Relaxed point defects in In3GaN4 (Pmn21)

Each is one defect in a periodic cell, named by the atoms that it adds and removes. Nearby atoms may have rearranged, and its site needn't be the most stable one. Unless it was free, the lattice is the bulk crystal's, which may come from another functional.

In in place of one N atom (Ga8In25N31, charge +1, atomic moments summing to 0.7 μB), loosely relaxed in r2SCAN+rVV10:
64
Lattice="6.8861 5.9649 -5.571 6.8861 -5.9649 -5.571 -6.8861 5.9649 -5.571" pbc="T T T"
Ga 6.878 4.55 -14.087
In 3.495 5.073 -13.963
N 8.558 3.849 -13.378
N 5.227 3.916 -13.358
N 3.589 7.051 -13.126
In 1.727 4.168 -11.256
Ga 3.468 0.976 -11.206
In 5.16 3.946 -11.182
In 8.569 3.951 -11.181
Ga 3.493 7 -11.172
In 6.877 0.958 -11.13
Ga 10.314 1.007 -11.134
In 1.776 9.898 -11.133
N 1.837 2.01 -10.826
N 3.493 5.149 -10.554
N 1.821 7.828 -10.579
N 5.017 1.902 -10.516
N 8.718 1.914 -10.509
N -0.016 10.824 -10.406
N -0.003 4.961 -10.303
N 6.852 4.715 -10.166
In 1.754 2.44 -8.765
Ga 6.874 -0.963 -8.419
In 3.406 -0.936 -8.386
In 5.085 1.934 -8.366
In 8.642 1.944 -8.36
In -1.564 2.076 -8.429
Ga -0.02 5.027 -8.357
In 3.548 5.097 -8.388
In -1.758 7.836 -8.425
In 1.74 7.783 -8.422
Ga 6.878 4.776 -8.255
N 8.51 -1.811 -7.795
N 6.855 0.871 -7.776
N -1.634 4.111 -7.756
N 5.266 -1.801 -7.699
N 5.218 3.961 -7.698
N 8.528 3.976 -7.69
N 1.671 4.26 -7.739
N -0.026 6.837 -7.718
N 3.144 1.075 -7.56
N -3.443 6.935 -7.553
N 3.458 6.995 -7.486
In 0.635 0.655 -7.246
In 6.873 -5.056 -5.618
Ga 3.353 1.021 -5.559
In 6.854 0.955 -5.624
In 5.078 3.948 -5.576
In -1.732 3.991 -5.597
In 1.715 3.992 -5.578
In 5.142 -1.917 -5.547
N 5.068 -4.019 -5.025
N 3.379 -0.838 -4.99
N 5.011 1.881 -5.011
N -3.455 5.133 -4.952
N 3.432 5.138 -4.952
In -0.095 0.896 -4.771
N -1.924 2.01 -4.791
N 1.845 1.994 -4.813
N -0.018 4.939 -4.775
In 3.387 -0.968 -2.827
In -1.798 2.117 -2.622
In 1.778 2.065 -2.637
N -0.024 0.815 -2.297

In in place of one N atom (Ga8In25N31, charge -1, atomic moments summing to 0.7 μB), loosely relaxed in r2SCAN+rVV10:
64
Lattice="6.8861 5.9649 -5.571 6.8861 -5.9649 -5.571 -6.8861 5.9649 -5.571" pbc="T T T"
In 3.522 5.085 -13.973
Ga 6.864 4.945 -13.914
N 8.508 4.036 -13.356
N 5.255 4.02 -13.283
N 3.455 7.051 -13.116
Ga 3.814 0.812 -11.298
In 1.786 4.419 -11.347
In 7.009 0.93 -11.202
Ga 10.277 1.022 -11.181
In 8.618 3.966 -11.198
Ga 3.488 7.101 -11.178
In 5.084 3.963 -11.135
In 1.708 10.037 -11.139
N 5.222 1.886 -10.556
N 1.832 7.953 -10.58
N 8.728 1.942 -10.507
In 1.83 2.027 -10.484
N 3.539 5.318 -10.492
N 6.877 4.799 -10.327
N -0.005 5.056 -10.319
N -0.108 10.764 -10.289
Ga 6.84 -0.962 -8.407
In 3.451 -0.921 -8.361
In -1.645 1.939 -8.391
In 5.112 1.938 -8.396
In 8.586 1.979 -8.357
Ga 6.849 4.875 -8.409
Ga 0.035 4.965 -8.372
In 3.375 5.004 -8.358
In -1.681 7.958 -8.379
In 1.722 7.951 -8.429
N 8.521 -1.827 -7.938
In 1.657 1.966 -7.918
N -1.579 4.014 -7.803
N 5.219 3.996 -7.777
N 0.026 6.821 -7.77
N 5.282 -1.914 -7.725
N 6.864 0.863 -7.735
N 8.473 4.034 -7.724
N -3.364 6.906 -7.619
N -0.079 0.75 -7.534
N 1.584 4.107 -7.543
N 3.413 7.005 -7.544
N 3.486 0.98 -7.4
In 6.623 -5.19 -5.688
In -1.646 3.953 -5.655
In 5.224 -1.988 -5.565
In 6.846 1.05 -5.589
In 5.077 3.925 -5.627
Ga 3.447 0.942 -5.476
In -0.045 0.862 -5.381
In 1.729 3.987 -5.383
N 4.948 -4.032 -4.959
N 3.45 -0.917 -4.96
N -3.355 5.036 -4.963
N 3.464 5.157 -4.969
N 1.824 1.882 -4.865
N 5.015 1.924 -4.928
N -1.81 1.991 -4.936
N -0.037 4.972 -4.756
In 3.436 -1.035 -2.833
In -1.765 2.009 -2.797
In 1.7 1.964 -2.62
N -0.091 0.773 -2.315
